Relaxed structures from a DFT study of RuH(PF3)4 adsorbed on Al-terminated RuAl(100)

They can include metastable forms and reference structures, such as a clean host or a free molecule. Learned potentials proposed many of the starting structures, and made any amorphous part.

A slab (Al72F12HP4Ru55), relaxed in rev-vdW-DF2 with the first 72 atoms held:
144
Lattice="12.6974 0 0 0 12.6974 0 0 0 27.5" pbc="T T F"
Al 0 0 6
Al 4.233 0 6
Al 8.465 0 6
Al 2.116 2.116 6
Al 6.349 2.116 6
Al 10.581 2.116 6
Al 0 4.233 6
Al 4.233 4.233 6
Al 8.465 4.233 6
Al 2.116 6.349 6
Al 6.349 6.349 6
Al 10.581 6.349 6
Al 0 8.465 6
Al 4.233 8.465 6
Al 8.465 8.465 6
Al 2.116 10.581 6
Al 6.349 10.581 6
Al 10.581 10.581 6
Ru 2.116 0 7.496
Ru 6.349 0 7.496
Ru 10.581 0 7.496
Ru 0 2.116 7.496
Ru 4.233 2.116 7.496
Ru 8.465 2.116 7.496
Ru 2.116 4.233 7.496
Ru 6.349 4.233 7.496
Ru 10.581 4.233 7.496
Ru 0 6.349 7.496
Ru 4.233 6.349 7.496
Ru 8.465 6.349 7.496
Ru 2.116 8.465 7.496
Ru 6.349 8.465 7.496
Ru 10.581 8.465 7.496
Ru 0 10.581 7.496
Ru 4.233 10.581 7.496
Ru 8.465 10.581 7.496
Al 0 0 8.993
Al 4.233 0 8.993
Al 8.465 0 8.993
Al 2.116 2.116 8.993
Al 6.349 2.116 8.993
Al 10.581 2.116 8.993
Al 0 4.233 8.993
Al 4.233 4.233 8.993
Al 8.465 4.233 8.993
Al 2.116 6.349 8.993
Al 6.349 6.349 8.993
Al 10.581 6.349 8.993
Al 0 8.465 8.993
Al 4.233 8.465 8.993
Al 8.465 8.465 8.993
Al 2.116 10.581 8.993
Al 6.349 10.581 8.993
Al 10.581 10.581 8.993
Ru 2.116 0 10.489
Ru 6.349 0 10.489
Ru 10.581 0 10.489
Ru 0 2.116 10.489
Ru 4.233 2.116 10.489
Ru 8.465 2.116 10.489
Ru 2.116 4.233 10.489
Ru 6.349 4.233 10.489
Ru 10.581 4.233 10.489
Ru 0 6.349 10.489
Ru 4.233 6.349 10.489
Ru 8.465 6.349 10.489
Ru 2.116 8.465 10.489
Ru 6.349 8.465 10.489
Ru 10.581 8.465 10.489
Ru 0 10.581 10.489
Ru 4.233 10.581 10.489
Ru 8.465 10.581 10.489
Al -0.001 0.002 11.955
Al 4.233 0.002 11.955
Al 2.116 2.124 11.959
Al 6.347 2.118 11.955
Al 10.583 2.118 11.955
Al 0.003 4.234 11.966
Al 4.229 4.234 11.966
Al 8.465 4.234 11.958
Al 2.116 6.344 11.966
Al 6.344 6.347 11.958
Al 10.586 6.347 11.958
Al -0.001 8.46 11.956
Al 4.233 8.46 11.956
Al 8.465 8.465 11.954
Al 2.116 10.579 11.953
Al 6.35 10.581 11.954
Al 10.58 10.581 11.954
Al 8.465 12.696 11.954
Ru 4.235 2.122 13.533
Ru 8.465 2.115 13.521
Ru 12.695 2.122 13.533
Ru 6.342 4.232 13.543
Ru 10.588 4.232 13.543
Ru 0.009 6.339 13.544
Ru 4.223 6.339 13.544
Ru 8.465 6.35 13.528
Ru 2.116 8.459 13.518
Ru 6.349 8.467 13.527
Ru 10.58 8.467 13.527
Ru 4.234 10.582 13.53
Ru 8.465 10.581 13.534
Ru 12.696 10.582 13.53
Ru 2.116 12.695 13.524
Ru 6.349 12.696 13.529
Ru 10.581 12.696 13.528
Ru 2.116 4.245 13.552
Al 0.002 0.006 14.775
Al 4.23 0.006 14.775
Al 8.465 0.003 14.776
Al 2.116 2.122 14.764
Al 6.351 2.115 14.773
Al 10.579 2.115 14.773
Al 0.01 4.229 14.84
Al 4.222 4.229 14.84
Al 8.465 4.232 14.775
Al 6.342 6.352 14.771
Al 10.588 6.352 14.771
Al 0.005 8.457 14.769
Al 4.228 8.457 14.769
Al 8.465 8.463 14.778
Al 2.116 10.572 14.766
Al 6.346 10.579 14.779
Al 10.583 10.579 14.779
Al 2.116 6.359 14.863
H 2.114 6.613 16.817
F 12.664 4.146 16.957
F 4.268 4.152 16.959
F 5.378 6.088 17.759
F 11.548 6.074 17.768
F 0.913 9.308 17.87
F 3.274 9.33 17.878
P 0.187 5.295 18.192
P 4.047 5.305 18.19
Ru 2.114 6.282 18.492
P 2.098 8.497 18.574
F 4.74 4.398 19.288
F 12.198 4.381 19.289
F 2.087 9.294 19.944
P 2.117 5.99 20.705
F 2.124 4.533 21.308
F 0.925 6.572 21.559
F 3.304 6.582 21.557

A slab (Al72F12HP4Ru55), relaxed in rev-vdW-DF2 with the first 72 atoms held:
144
Lattice="12.6974 0 0 0 12.6974 0 0 0 27.5" pbc="T T F"
Al 0 0 6
Al 4.233 0 6
Al 8.465 0 6
Al 2.116 2.116 6
Al 6.349 2.116 6
Al 10.581 2.116 6
Al 0 4.233 6
Al 4.233 4.233 6
Al 8.465 4.233 6
Al 2.116 6.349 6
Al 6.349 6.349 6
Al 10.581 6.349 6
Al 0 8.465 6
Al 4.233 8.465 6
Al 8.465 8.465 6
Al 2.116 10.581 6
Al 6.349 10.581 6
Al 10.581 10.581 6
Ru 2.116 0 7.496
Ru 6.349 0 7.496
Ru 10.581 0 7.496
Ru 0 2.116 7.496
Ru 4.233 2.116 7.496
Ru 8.465 2.116 7.496
Ru 2.116 4.233 7.496
Ru 6.349 4.233 7.496
Ru 10.581 4.233 7.496
Ru 0 6.349 7.496
Ru 4.233 6.349 7.496
Ru 8.465 6.349 7.496
Ru 2.116 8.465 7.496
Ru 6.349 8.465 7.496
Ru 10.581 8.465 7.496
Ru 0 10.581 7.496
Ru 4.233 10.581 7.496
Ru 8.465 10.581 7.496
Al 0 0 8.993
Al 4.233 0 8.993
Al 8.465 0 8.993
Al 2.116 2.116 8.993
Al 6.349 2.116 8.993
Al 10.581 2.116 8.993
Al 0 4.233 8.993
Al 4.233 4.233 8.993
Al 8.465 4.233 8.993
Al 2.116 6.349 8.993
Al 6.349 6.349 8.993
Al 10.581 6.349 8.993
Al 0 8.465 8.993
Al 4.233 8.465 8.993
Al 8.465 8.465 8.993
Al 2.116 10.581 8.993
Al 6.349 10.581 8.993
Al 10.581 10.581 8.993
Ru 2.116 0 10.489
Ru 6.349 0 10.489
Ru 10.581 0 10.489
Ru 0 2.116 10.489
Ru 4.233 2.116 10.489
Ru 8.465 2.116 10.489
Ru 2.116 4.233 10.489
Ru 6.349 4.233 10.489
Ru 10.581 4.233 10.489
Ru 0 6.349 10.489
Ru 4.233 6.349 10.489
Ru 8.465 6.349 10.489
Ru 2.116 8.465 10.489
Ru 6.349 8.465 10.489
Ru 10.581 8.465 10.489
Ru 0 10.581 10.489
Ru 4.233 10.581 10.489
Ru 8.465 10.581 10.489
Al 0.002 0.002 11.955
Al 4.23 0.005 11.958
Al 8.465 -0.001 11.954
Al 2.118 2.12 11.966
Al 6.344 2.116 11.956
Al 10.583 2.116 11.955
Al 0.008 4.232 11.959
Al 4.228 4.233 11.966
Al 8.463 4.233 11.953
Al 2.118 6.345 11.966
Al 6.344 6.349 11.956
Al 10.583 6.349 11.955
Al 0.002 8.464 11.955
Al 4.23 8.46 11.958
Al 8.465 8.466 11.954
Al 2.118 10.581 11.958
Al 6.349 10.581 11.954
Al 10.579 10.581 11.954
Ru 2.116 0.007 13.543
Ru 6.351 -0.001 13.527
Ru 10.58 -0.001 13.529
Ru 0.006 2.114 13.533
Ru 4.223 2.126 13.544
Ru 8.466 2.115 13.53
Ru 6.343 4.233 13.518
Ru 10.579 4.233 13.524
Ru 4.223 6.339 13.544
Ru 0.006 6.351 13.533
Ru 8.466 6.35 13.53
Ru 2.116 8.458 13.542
Ru 6.351 8.466 13.527
Ru 10.579 8.466 13.528
Ru -0.001 10.581 13.521
Ru 4.233 10.581 13.528
Ru 8.465 10.581 13.534
Ru 2.129 4.233 13.552
Al 4.236 0.007 14.771
Al 8.463 0.002 14.779
Al 2.113 2.127 14.841
Al 6.341 2.121 14.769
Al 10.587 2.119 14.775
Al 0.006 4.233 14.764
Al 8.456 4.233 14.766
Al 2.112 6.339 14.84
Al 6.341 6.344 14.769
Al 10.587 6.347 14.775
Al -0.001 8.467 14.773
Al 4.236 8.458 14.771
Al 8.463 8.463 14.779
Al 2.116 10.581 14.775
Al 6.346 10.581 14.778
Al 10.584 10.581 14.776
Al -0.001 12.696 14.774
Al 4.243 4.233 14.862
H 4.497 4.24 16.817
F 2.038 2.083 16.961
F 2.029 6.385 16.957
F 3.976 0.976 17.761
F 3.958 7.503 17.764
F 7.214 3.081 17.877
F 7.194 5.442 17.871
P 3.191 2.307 18.191
P 3.18 6.167 18.191
Ru 4.167 4.241 18.492
P 6.382 4.256 18.574
F 2.286 1.614 19.291
F 2.266 6.855 19.287
F 7.179 4.267 19.943
P 3.876 4.24 20.705
F 2.419 4.237 21.308
F 4.466 3.053 21.558
F 4.46 5.432 21.557

A slab (Al72F12HP4Ru55), relaxed in rev-vdW-DF2 with the first 72 atoms held:
144
Lattice="12.6974 0 0 0 12.6974 0 0 0 27.5" pbc="T T F"
Al 0 0 6
Al 4.233 0 6
Al 8.465 0 6
Al 2.116 2.116 6
Al 6.349 2.116 6
Al 10.581 2.116 6
Al 0 4.233 6
Al 4.233 4.233 6
Al 8.465 4.233 6
Al 2.116 6.349 6
Al 6.349 6.349 6
Al 10.581 6.349 6
Al 0 8.465 6
Al 4.233 8.465 6
Al 8.465 8.465 6
Al 2.116 10.581 6
Al 6.349 10.581 6
Al 10.581 10.581 6
Ru 2.116 0 7.496
Ru 6.349 0 7.496
Ru 10.581 0 7.496
Ru 0 2.116 7.496
Ru 4.233 2.116 7.496
Ru 8.465 2.116 7.496
Ru 2.116 4.233 7.496
Ru 6.349 4.233 7.496
Ru 10.581 4.233 7.496
Ru 0 6.349 7.496
Ru 4.233 6.349 7.496
Ru 8.465 6.349 7.496
Ru 2.116 8.465 7.496
Ru 6.349 8.465 7.496
Ru 10.581 8.465 7.496
Ru 0 10.581 7.496
Ru 4.233 10.581 7.496
Ru 8.465 10.581 7.496
Al 0 0 8.993
Al 4.233 0 8.993
Al 8.465 0 8.993
Al 2.116 2.116 8.993
Al 6.349 2.116 8.993
Al 10.581 2.116 8.993
Al 0 4.233 8.993
Al 4.233 4.233 8.993
Al 8.465 4.233 8.993
Al 2.116 6.349 8.993
Al 6.349 6.349 8.993
Al 10.581 6.349 8.993
Al 0 8.465 8.993
Al 4.233 8.465 8.993
Al 8.465 8.465 8.993
Al 2.116 10.581 8.993
Al 6.349 10.581 8.993
Al 10.581 10.581 8.993
Ru 2.116 0 10.489
Ru 6.349 0 10.489
Ru 10.581 0 10.489
Ru 0 2.116 10.489
Ru 4.233 2.116 10.489
Ru 8.465 2.116 10.489
Ru 2.116 4.233 10.489
Ru 6.349 4.233 10.489
Ru 10.581 4.233 10.489
Ru 0 6.349 10.489
Ru 4.233 6.349 10.489
Ru 8.465 6.349 10.489
Ru 2.116 8.465 10.489
Ru 6.349 8.465 10.489
Ru 10.581 8.465 10.489
Ru 0 10.581 10.489
Ru 4.233 10.581 10.489
Ru 8.465 10.581 10.489
Al 4.231 0 11.954
Al 8.469 -0.001 11.956
Al 12.696 0.003 11.966
Al 2.109 2.116 11.959
Al 6.351 2.116 11.952
Al 10.585 2.116 11.966
Al 4.23 4.233 11.955
Al 8.469 4.233 11.956
Al 12.696 4.229 11.966
Al 2.114 6.347 11.955
Al 6.349 6.35 11.954
Al 10.583 6.344 11.958
Al 4.234 8.465 11.954
Al 8.464 8.465 11.954
Al 12.696 8.465 11.958
Al 2.114 10.583 11.955
Al 6.349 10.58 11.954
Al 10.583 10.586 11.958
Ru 10.591 0.009 13.544
Ru 4.235 2.116 13.524
Ru 8.471 2.116 13.518
Ru 2.11 4.235 13.533
Ru 6.348 4.234 13.53
Ru 10.59 4.223 13.544
Ru 0 6.342 13.543
Ru 4.234 6.349 13.529
Ru 8.463 6.349 13.527
Ru 2.117 8.465 13.521
Ru 6.348 8.465 13.534
Ru 10.58 8.465 13.528
Ru 0 10.588 13.543
Ru 4.234 10.581 13.528
Ru 8.463 10.581 13.527
Ru 2.11 12.695 13.533
Ru 6.348 12.696 13.53
Ru 12.685 2.116 13.552
Al 0.004 0.01 14.84
Al 4.226 0.002 14.775
Al 8.473 0.005 14.769
Al 2.111 2.116 14.764
Al 6.358 2.116 14.766
Al 0.003 4.222 14.84
Al 4.226 4.23 14.775
Al 8.473 4.228 14.769
Al 6.35 6.346 14.779
Al 10.577 6.342 14.771
Al 2.117 6.35 14.774
Al 0 8.465 14.775
Al 4.23 8.465 14.776
Al 8.467 8.465 14.778
Al 2.117 10.579 14.773
Al 6.35 10.583 14.779
Al 10.578 10.588 14.772
Al 10.57 2.116 14.863
H 10.323 2.106 16.816
F 0.074 4.269 16.963
F 0.094 12.67 16.955
F 10.832 5.375 17.762
F 10.877 11.541 17.779
F 7.632 0.882 17.866
F 7.589 3.243 17.87
P 11.646 0.188 18.195
P 11.618 4.045 18.192
Ru 10.647 2.108 18.492
P 8.432 2.076 18.569
F 12.521 4.739 19.292
F 12.572 12.21 19.29
F 7.631 2.06 19.937
P 10.93 2.113 20.706
F 12.384 2.13 21.315
F 10.352 0.918 21.557
F 10.326 3.297 21.555

A slab (Al72F12HP4Ru55), relaxed in rev-vdW-DF2 with the first 72 atoms held:
144
Lattice="12.6974 0 0 0 12.6974 0 0 0 27.5" pbc="T T F"
Al 0 0 6
Al 4.233 0 6
Al 8.465 0 6
Al 2.116 2.116 6
Al 6.349 2.116 6
Al 10.581 2.116 6
Al 0 4.233 6
Al 4.233 4.233 6
Al 8.465 4.233 6
Al 2.116 6.349 6
Al 6.349 6.349 6
Al 10.581 6.349 6
Al 0 8.465 6
Al 4.233 8.465 6
Al 8.465 8.465 6
Al 2.116 10.581 6
Al 6.349 10.581 6
Al 10.581 10.581 6
Ru 2.116 0 7.496
Ru 6.349 0 7.496
Ru 10.581 0 7.496
Ru 0 2.116 7.496
Ru 4.233 2.116 7.496
Ru 8.465 2.116 7.496
Ru 2.116 4.233 7.496
Ru 6.349 4.233 7.496
Ru 10.581 4.233 7.496
Ru 0 6.349 7.496
Ru 4.233 6.349 7.496
Ru 8.465 6.349 7.496
Ru 2.116 8.465 7.496
Ru 6.349 8.465 7.496
Ru 10.581 8.465 7.496
Ru 0 10.581 7.496
Ru 4.233 10.581 7.496
Ru 8.465 10.581 7.496
Al 0 0 8.993
Al 4.233 0 8.993
Al 8.465 0 8.993
Al 2.116 2.116 8.993
Al 6.349 2.116 8.993
Al 10.581 2.116 8.993
Al 0 4.233 8.993
Al 4.233 4.233 8.993
Al 8.465 4.233 8.993
Al 2.116 6.349 8.993
Al 6.349 6.349 8.993
Al 10.581 6.349 8.993
Al 0 8.465 8.993
Al 4.233 8.465 8.993
Al 8.465 8.465 8.993
Al 2.116 10.581 8.993
Al 6.349 10.581 8.993
Al 10.581 10.581 8.993
Ru 2.116 0 10.489
Ru 6.349 0 10.489
Ru 10.581 0 10.489
Ru 0 2.116 10.489
Ru 4.233 2.116 10.489
Ru 8.465 2.116 10.489
Ru 2.116 4.233 10.489
Ru 6.349 4.233 10.489
Ru 10.581 4.233 10.489
Ru 0 6.349 10.489
Ru 4.233 6.349 10.489
Ru 8.465 6.349 10.489
Ru 2.116 8.465 10.489
Ru 6.349 8.465 10.489
Ru 10.581 8.465 10.489
Ru 0 10.581 10.489
Ru 4.233 10.581 10.489
Ru 8.465 10.581 10.489
Al 0.013 0.024 11.963
Al 2.116 2.1 11.985
Al 6.345 2.114 11.959
Al 10.586 2.127 11.956
Al 0.002 4.241 11.966
Al 4.23 4.23 11.954
Al 8.467 4.236 11.958
Al 2.112 6.336 11.96
Al 6.351 6.352 11.954
Al 10.586 6.357 11.965
Al 12.69 8.449 11.968
Al 4.248 8.473 11.966
Al 8.475 8.47 11.985
Al 2.133 10.587 11.971
Al 6.341 10.579 11.973
Al 10.559 10.568 11.963
Al 4.223 12.692 11.969
Al 8.453 12.691 11.959
Ru 12.695 10.585 13.405
Ru 6.343 0 13.522
Ru 0.022 2.109 13.541
Ru 4.209 2.111 13.533
Ru 8.464 2.117 13.548
Ru 2.118 4.206 13.528
Ru 6.35 4.23 13.516
Ru 10.582 4.237 13.521
Ru 0.007 6.383 13.546
Ru 4.233 6.358 13.513
Ru 8.469 6.374 13.527
Ru 2.122 8.464 13.493
Ru 6.369 8.464 13.535
Ru 10.587 12.691 13.453
Ru 10.589 8.485 13.557
Ru 4.186 10.57 13.556
Ru 8.484 10.559 13.555
Ru 2.095 12.676 13.56
Al 6.324 2.112 14.774
Al 10.608 2.092 14.759
Al 0.006 4.243 14.768
Al 4.228 4.24 14.766
Al 8.468 4.259 14.77
Al 2.121 6.338 14.774
Al 6.348 6.352 14.766
Al 10.59 6.37 14.778
Al 4.248 8.467 14.831
Al 6.335 10.578 14.763
Al 4.208 12.682 14.786
Al 8.49 12.672 14.764
Al 0.03 8.553 14.911
Al 10.622 10.59 14.908
Al 12.686 12.689 14.895
Al 2.113 2.093 15.005
Al 8.48 8.469 15.016
Al 2.003 10.534 14.985
F 2.156 2.14 16.706
F 8.441 8.416 16.716
H 0.012 8.533 16.728
P 12.019 11.316 16.737
F 4.125 8.369 16.828
F 2.377 6.728 17.128
Ru 1.01 9.727 17.492
P 2.584 8.27 17.662
F 3.506 11.951 17.741
F 11.281 12.014 18.049
P 2.173 11.391 18.414
F 1.489 0.065 18.729
F 3.328 7.86 18.989
F 10.881 8.989 19.093
P 12.424 9.241 19.284
F 2.811 11.122 19.834
F 0.055 7.924 20.099
F 12.349 10.234 20.508
